Relaxed surfaces of CrKTe2O6 (R3)

Miller indices refer to the conventional cell with roughly a = 5.6 Å, c = 18.1 Å. A slab's termination, or an adsorbate's site, needn't be the most stable one. Unless it was free, the lattice is the bulk crystal's, which may come from another functional.

A (0001) slab (4 Cr, 4 K, 24 O and 8 Te atoms), relaxed in r2SCAN+U with the first 16 atoms held:
40
Lattice="5.6259 0 0 0 9.7443 0 0 0 25.5118" pbc="T T F"
O 5.368 1.636 11.03
O 1.525 3.83 11.03
O 4.359 4.278 11.03
O 2.555 6.509 11.03
O 4.338 8.702 11.03
O 1.546 9.15 11.03
Te 0 0 11.885
Te 2.813 4.872 11.885
K 0 3.248 13.627
K 2.813 8.12 13.627
O 4.15 0.657 14.603
O 1.307 0.95 14.603
O 2.982 3.266 14.603
O 1.337 5.529 14.603
O 4.12 5.822 14.603
O 0.169 8.138 14.603
K 0.001 0.001 8.043
K 2.814 4.873 8.043
O 2.962 0.013 8.745
O 1.343 2.3 8.744
O 4.134 2.559 8.744
O 0.149 4.885 8.745
O 4.156 7.172 8.744
O 1.321 7.431 8.744
Te 2.813 1.624 9.726
Te 0 6.496 9.726
Cr 0 3.248 9.843
Cr 2.813 8.12 9.843
Te 0 0 15.599
Te 2.813 4.872 15.599
Cr 2.813 1.624 15.699
Cr 0 6.497 15.699
O 4.374 2.188 16.852
O 1.545 2.694 16.852
O 5.333 4.865 16.854
O 1.561 7.06 16.852
O 4.358 7.567 16.852
O 2.52 9.737 16.854
Te 0 3.249 17.705
Te 2.813 8.121 17.705
